Relaxed structures from a DFT study of In on Si's site at the stacking fault (4,1) on (0001) in SiC (P63mc); 4H polytype

They can include metastable forms, forms that only their symmetry keeps from distorting, and reference structures, such as a clean host or a free molecule. Many lattices were held, and may come from another functional. Learned potentials proposed many of the starting structures, and made any amorphous part.

A periodic cell with the fault and a point defect at one site (108 C, 1 In and 107 Si atoms, charge -1), relaxed in r2SCAN:
216
Lattice="9.2277 -5.3276 0 0 10.6552 0 0 0 22.6585" pbc="T T T"
Si 7.685 -2.665 0.002
Si 9.226 0.005 0.002
Si 7.695 2.663 0.002
Si 6.154 5.332 0.002
Si 1.535 7.987 0.002
Si 4.618 7.987 0.002
C 3.076 -0.226 1.813
C 1.343 2.776 1.812
C 4.808 2.775 1.813
C 7.654 -2.657 1.894
C 0.008 0.003 1.89
C 6.145 0.004 1.89
C 9.203 0.027 1.894
C 7.726 2.67 1.895
C 3.076 5.318 1.889
C 6.177 5.354 1.894
C 1.527 7.955 1.895
C 4.626 7.955 1.895
Si 6.152 -3.553 2.519
Si 9.196 -3.534 2.504
Si 4.614 -0.925 2.504
Si 7.681 -0.883 2.512
In 3.076 1.775 2.532
Si 6.183 1.794 2.504
Si 7.699 4.444 2.512
Si 1.507 4.457 2.505
Si 4.646 4.457 2.504
Si 0 7.103 2.519
Si 3.076 7.092 2.512
Si 1.538 9.73 2.505
C 6.152 -3.553 4.412
C 1.539 -0.888 4.409
C 4.614 -0.888 4.408
C 7.689 -0.888 4.408
C 0.001 1.775 4.408
C 6.151 1.775 4.408
C 1.539 4.438 4.408
C 4.613 4.438 4.408
C 7.691 4.439 4.408
C 0.001 7.102 4.412
C 3.076 7.101 4.408
C 3.076 1.775 4.659
Si 7.692 -4.439 5.036
Si 3.076 -1.775 5.035
Si 6.15 -1.776 5.036
Si 7.688 0.889 5.036
Si 0.002 3.55 5.035
Si 6.15 3.55 5.035
Si 1.538 6.212 5.036
Si 4.615 6.212 5.036
Si 0.003 8.879 5.036
Si 1.533 0.884 5.08
Si 4.62 0.884 5.08
Si 3.076 3.557 5.08
C 3.076 -1.774 6.938
C 6.154 -1.778 6.936
C 7.692 0.886 6.936
C 0.002 3.55 6.938
C 6.15 3.55 6.938
C 9.226 3.549 6.936
C 1.538 6.217 6.936
C 4.615 6.217 6.936
C 7.687 6.214 6.936
C 1.517 0.875 6.973
C 4.635 0.875 6.973
C 3.076 3.575 6.973
Si 6.152 -3.552 7.554
Si 9.221 -3.554 7.568
Si 4.619 -0.894 7.568
Si 7.691 -0.889 7.555
Si 3.076 1.775 7.551
Si 6.158 1.773 7.568
Si 1.536 4.445 7.568
Si 4.616 4.445 7.568
Si 7.689 4.438 7.555
Si 0 7.102 7.554
Si 3.076 7.104 7.555
Si 1.534 9.761 7.568
C 6.152 -3.552 9.448
C 7.689 -0.888 9.448
C 3.076 1.775 9.45
C 7.691 4.44 9.448
C 0 7.103 9.448
C 3.076 7.102 9.448
C 9.224 -3.549 9.456
C 4.614 -0.894 9.456
C 6.157 1.778 9.457
C 1.534 4.442 9.457
C 4.619 4.442 9.457
C 1.538 9.761 9.457
Si 7.688 -2.663 10.074
Si 0.001 0 10.073
Si 3.076 -0.001 10.073
Si 6.152 0 10.073
Si 9.225 0.001 10.074
Si 1.538 2.663 10.073
Si 4.614 2.663 10.073
Si 7.692 2.665 10.074
Si 3.076 5.327 10.073
Si 6.155 5.328 10.074
Si 1.539 7.988 10.074
Si 4.614 7.988 10.074
C 7.689 -2.663 11.962
C 0.001 0.001 11.961
C 3.076 0 11.962
C 6.152 0 11.962
C 9.226 0.001 11.963
C 1.538 2.664 11.962
C 4.614 2.664 11.962
C 7.692 2.665 11.962
C 3.076 5.327 11.962
C 6.154 5.328 11.962
C 1.538 7.99 11.963
C 4.614 7.989 11.962
Si 7.691 -4.439 12.585
Si 3.076 -1.776 12.585
Si 6.151 -1.776 12.585
Si 1.539 0.888 12.585
Si 4.614 0.888 12.585
Si 7.689 0.889 12.585
Si 0 3.552 12.585
Si 3.076 3.551 12.585
Si 6.152 3.552 12.585
Si 1.538 6.215 12.585
Si 4.614 6.214 12.585
Si 0.001 8.88 12.585
C 7.691 -4.439 14.471
C 3.076 -1.775 14.471
C 6.151 -1.775 14.47
C 1.539 0.889 14.471
C 4.614 0.888 14.471
C 7.689 0.889 14.47
C 0.001 3.552 14.471
C 3.076 3.552 14.471
C 6.152 3.552 14.471
C 1.538 6.215 14.471
C 4.614 6.215 14.47
C 0.001 8.88 14.471
Si 6.152 -3.552 15.1
Si 1.538 -0.887 15.103
Si 4.614 -0.887 15.103
Si 7.69 -0.888 15.1
Si 0.001 1.776 15.103
Si 3.076 1.776 15.103
Si 6.152 1.776 15.103
Si 1.539 4.44 15.103
Si 4.614 4.44 15.103
Si 7.69 4.44 15.1
Si 0 7.104 15.1
Si 3.076 7.104 15.1
C 6.152 -3.552 16.987
C 1.538 -0.887 16.991
C 4.615 -0.887 16.991
C 7.691 -0.888 16.987
C 0.001 1.776 16.991
C 3.077 1.776 16.991
C 6.152 1.776 16.991
C 1.539 4.44 16.991
C 4.614 4.44 16.991
C 7.69 4.44 16.987
C 0.001 7.104 16.987
C 3.076 7.105 16.987
Si 3.076 -1.776 17.623
Si 6.154 -1.776 17.62
Si 1.539 0.889 17.626
Si 4.613 0.889 17.626
Si 7.692 0.887 17.62
Si 0 3.553 17.623
Si 3.077 3.551 17.626
Si 6.153 3.552 17.623
Si 9.227 3.552 17.62
Si 1.539 6.218 17.62
Si 4.614 6.218 17.62
Si 7.689 6.215 17.62
C 3.077 -1.775 19.509
C 6.157 -1.778 19.505
C 1.538 0.888 19.513
C 4.614 0.888 19.513
C 7.694 0.885 19.505
C 0.001 3.552 19.509
C 3.076 3.551 19.512
C 6.152 3.551 19.509
C 9.224 3.55 19.505
C 1.54 6.22 19.505
C 4.614 6.22 19.505
C 7.686 6.212 19.505
Si 6.152 -3.552 20.138
Si 9.222 -3.555 20.134
Si 4.62 -0.891 20.134
Si 7.692 -0.889 20.141
Si 6.158 1.772 20.135
Si 1.539 4.446 20.134
Si 4.614 4.446 20.135
Si 7.688 4.438 20.141
Si 0.001 7.103 20.138
Si 3.077 7.106 20.141
Si 1.533 9.764 20.134
Si 3.076 1.776 20.157
C 6.152 -3.552 22.017
C 9.215 -3.558 22.005
C 4.626 -0.897 22.004
C 7.692 -0.889 22.023
C 3.076 1.775 22.045
C 6.165 1.77 22.005
C 7.688 4.438 22.023
C 1.537 4.454 22.005
C 4.616 4.454 22.005
C 0 7.103 22.017
C 3.077 7.105 22.024
C 1.527 9.758 22.005
Si 3.076 -0.037 22.645
Si 1.507 2.682 22.645
Si 4.646 2.682 22.645
Si 0.002 0 22.654
Si 6.151 0.001 22.654
Si 3.076 5.325 22.654

A periodic cell with the fault and a point defect at one site (108 C, 1 In and 107 Si atoms, charge -1), relaxed in r2SCAN:
216
Lattice="9.2277 -5.3276 0 0 10.6552 0 0 0 22.6585" pbc="T T T"
In 0.001 0 0.005
C 4.618 -2.666 1.895
C 7.696 -2.662 1.895
C 3.076 -0.005 1.895
C 6.153 0 1.898
C 1.534 2.665 1.895
C 4.612 2.662 1.895
C 7.687 2.667 1.895
C 0.001 5.331 1.895
C 3.077 5.327 1.898
C 6.154 5.322 1.895
C 1.543 7.995 1.895
C 0.001 0 2.135
Si 6.158 -3.555 2.509
Si 4.614 -0.89 2.516
Si 7.693 -0.888 2.516
Si 3.071 1.772 2.51
Si 6.152 1.777 2.516
Si 1.537 4.439 2.516
Si 4.616 4.438 2.516
Si 0.001 7.11 2.51
Si 3.078 7.105 2.516
Si 1.542 -0.89 2.561
Si 0.001 1.78 2.561
Si 7.688 4.438 2.561
C 6.155 -3.554 4.408
C 1.558 -0.9 4.45
C 4.617 -0.892 4.412
C 7.692 -0.885 4.412
C 0.001 1.798 4.449
C 3.074 1.774 4.408
C 6.149 1.775 4.412
C 1.537 4.443 4.412
C 4.612 4.436 4.411
C 7.671 4.428 4.449
C 0.001 7.106 4.408
C 3.081 7.102 4.412
Si 7.69 -4.44 5.048
Si 6.156 -1.777 5.035
Si 1.539 0.887 5.048
Si 4.612 0.885 5.035
Si 7.689 0.891 5.035
Si 3.073 3.551 5.035
Si 1.54 6.218 5.035
Si 4.617 6.212 5.035
Si 0.001 8.879 5.047
Si 3.086 -1.782 5.054
Si 6.143 3.546 5.054
Si 0.001 3.562 5.054
C 7.689 -4.44 6.943
C 3.083 -1.781 6.947
C 6.154 -1.776 6.934
C 1.539 0.888 6.943
C 4.612 0.885 6.934
C 7.689 0.89 6.934
C 6.144 3.547 6.947
C 0 3.56 6.947
C 3.074 3.551 6.934
C 1.539 6.217 6.934
C 4.615 6.213 6.934
C 0 8.878 6.943
Si 6.152 -3.552 7.557
Si 1.54 -0.89 7.558
Si 4.617 -0.89 7.559
Si 7.689 -0.885 7.559
Si 0 1.778 7.558
Si 3.076 1.775 7.557
Si 6.149 1.773 7.559
Si 1.539 4.442 7.559
Si 4.611 4.438 7.559
Si 7.687 4.438 7.558
Si 0 7.103 7.557
Si 3.079 7.101 7.559
C 6.15 -3.552 9.446
C 4.615 -0.888 9.447
C 7.688 -0.888 9.447
C -0.001 1.776 9.447
C 3.076 1.776 9.446
C 6.151 1.774 9.447
C 1.539 4.44 9.447
C 4.612 4.44 9.447
C 7.689 4.439 9.447
C -0.001 7.102 9.446
C 3.075 7.101 9.447
C 1.538 9.766 9.447
Si 4.613 -2.664 10.07
Si 7.689 -2.664 10.07
Si -0.001 -0.001 10.07
Si 3.075 -0.001 10.07
Si 6.151 -0.001 10.073
Si 1.537 2.663 10.07
Si 4.613 2.663 10.07
Si 7.689 2.663 10.07
Si -0.001 5.327 10.07
Si 3.075 5.327 10.073
Si 6.151 5.327 10.07
Si 1.537 7.99 10.07
C 7.689 -2.665 11.956
C 3.074 0 11.956
C 6.151 -0.001 11.958
C 9.227 -0.001 11.956
C 1.537 2.663 11.956
C 4.613 2.663 11.956
C 7.689 2.663 11.956
C 3.075 5.327 11.958
C 6.151 5.327 11.956
C 9.227 5.327 11.957
C 1.537 7.991 11.956
C 4.612 7.991 11.956
Si 6.151 -1.777 12.582
Si 9.227 -1.777 12.583
Si 1.537 0.887 12.583
Si 4.612 0.887 12.582
Si 7.689 0.888 12.582
Si 3.075 3.551 12.582
Si 6.151 3.551 12.583
Si 9.227 3.551 12.583
Si 1.536 6.215 12.582
Si 4.613 6.215 12.582
Si 7.689 6.215 12.583
Si 3.075 8.879 12.583
C 7.689 -4.44 14.467
C 3.075 -1.776 14.466
C 6.151 -1.777 14.464
C 1.537 0.888 14.467
C 4.612 0.888 14.464
C 7.689 0.889 14.464
C -0.001 3.552 14.466
C 3.074 3.551 14.464
C 6.15 3.551 14.466
C 9.227 3.552 14.467
C 1.536 6.216 14.464
C 4.614 6.216 14.464
Si 6.151 -3.552 15.101
Si 9.227 -3.552 15.102
Si 1.537 -0.888 15.102
Si 4.615 -0.888 15.097
Si 7.687 -0.887 15.097
Si 3.074 1.775 15.101
Si 6.15 1.774 15.097
Si 9.227 1.776 15.101
Si 1.538 4.441 15.097
Si 4.611 4.44 15.097
Si 7.689 4.44 15.102
Si 3.076 7.101 15.097
C 6.152 -3.552 16.988
C 1.54 -0.889 16.988
C 4.619 -0.888 16.981
C 7.687 -0.883 16.981
C 0 1.779 16.988
C 3.075 1.776 16.988
C 6.149 1.771 16.981
C 1.54 4.444 16.981
C 4.608 4.44 16.98
C 7.687 4.438 16.988
C -0.001 7.104 16.988
C 3.078 7.099 16.981
Si 7.69 -4.44 17.627
Si 3.086 -1.782 17.61
Si 6.155 -1.776 17.622
Si 1.537 0.888 17.627
Si 4.612 0.885 17.622
Si 7.688 0.891 17.622
Si 6.141 3.546 17.61
Si 0 3.564 17.61
Si 3.072 3.552 17.622
Si 1.539 6.218 17.622
Si 4.615 6.213 17.622
Si 0 8.88 17.627
C 7.692 -4.441 19.512
C 3.101 -1.79 19.479
C 6.16 -1.777 19.51
C 1.536 0.887 19.513
C 4.609 0.881 19.51
C 7.687 0.896 19.51
C 6.128 3.538 19.479
C 0 3.58 19.479
C 3.068 3.551 19.51
C 1.541 6.224 19.51
C 4.619 6.209 19.51
C 0 8.882 19.512
Si 6.159 -3.556 20.144
Si 1.57 -0.906 20.126
Si 4.621 -0.896 20.14
Si 7.693 -0.878 20.14
Si 0 1.813 20.126
Si 3.069 1.772 20.144
Si 6.142 1.773 20.14
Si 4.607 4.432 20.14
Si 7.658 4.422 20.126
Si 1.535 4.45 20.14
Si 0 7.112 20.144
Si 3.086 7.101 20.139
C 1.73 -0.998 21.947
C 0.001 1.996 21.947
C 7.499 4.329 21.947
C 6.163 -3.557 22.029
C 4.651 -0.899 22.026
C 7.682 -0.85 22.026
C 6.124 1.75 22.026
C 3.067 1.77 22.029
C 4.578 4.428 22.026
C 1.547 4.477 22.026
C 0.001 7.115 22.029
C 3.105 7.078 22.026
Si 7.696 -2.624 22.645
Si 3.108 -0.024 22.645
Si 7.654 2.649 22.645
Si 1.534 2.703 22.645
Si 6.121 5.304 22.645
Si 1.575 7.976 22.645
Si 4.627 -2.671 22.654
Si 6.153 0 22.655
Si 4.602 2.657 22.654
Si 0.001 5.342 22.654
Si 3.077 5.328 22.655
